Cubic Na3LiCl4 from first principles

This crystal was derived from Na3LiI4 (P-43m; itself a randomly generated crystal) by replacing I by Cl.

We optimised the atoms and lattice with plane-wave PBEsol in Quantum ESPRESSO, keeping the symmetry. For comparison we relaxed it with the machine-learned potential PET-OMAD-S and r2SCAN (VASP).

The crystal is cubic (P-43m). Its primitive cell in POSCAR format:
Na3LiCl4
1.0
-5.9944 0 0
0 0 5.9944
0 5.9944 0
Li Na Cl
1 3 4
Direct
0.5 0.5 0.5
0 0 0.5
0.5 0 0
0 0.5 0
0.2695 0.2695 0.2695
0.7305 0.2695 0.7305
0.7305 0.7305 0.2695
0.2695 0.7305 0.7305

Na has 4 Cl at 2.67 Å; Li has 4 Cl at 2.39 Å.

Property | PBEsol | PET-OMAD-S | r2SCAN
Band gap (eV) | 4.93 | n/a | 5.72
Formation energy (eV/atom) | −1.772 | −1.759 | −1.996
Volume per atom (Å³) | 26.92 | 26.82 | 26.65
Mean static permittivity | 4.0 | n/a | n/a
Bulk modulus (GPa) | 19 | 19 | n/a
Harmonic-mean electron mass (m_e) | 0.483 | n/a | 0.496
Mean electronic permittivity | 2.22 | n/a | n/a
Shear modulus (GPa) | 3 | 3 | n/a
Highest TO phonon at Γ (cm⁻¹) | 315 | 311 | n/a

In PBEsol the gap is direct; the valence edge is mainly Cl p; the conduction edge is mainly Na s and Cl s.

At 0 K, PBEsol finds no imaginary vibration at the zone centre.

Computing times, on virtual CPUs of a shared server
Method | k-points | One run
PBEsol (Quantum ESPRESSO) | 4×4×4 | 83 s on 1 CPU
r2SCAN (VASP) | 4×4×4 | not given
PET-OMAD-S | n/a | under 1 s on 1 CPU
One run is the wall time to compute the 8-atom cell from scratch, at fixed geometry with those k-points, plus any analysis of its bands, orbitals and charges, which differs between methods.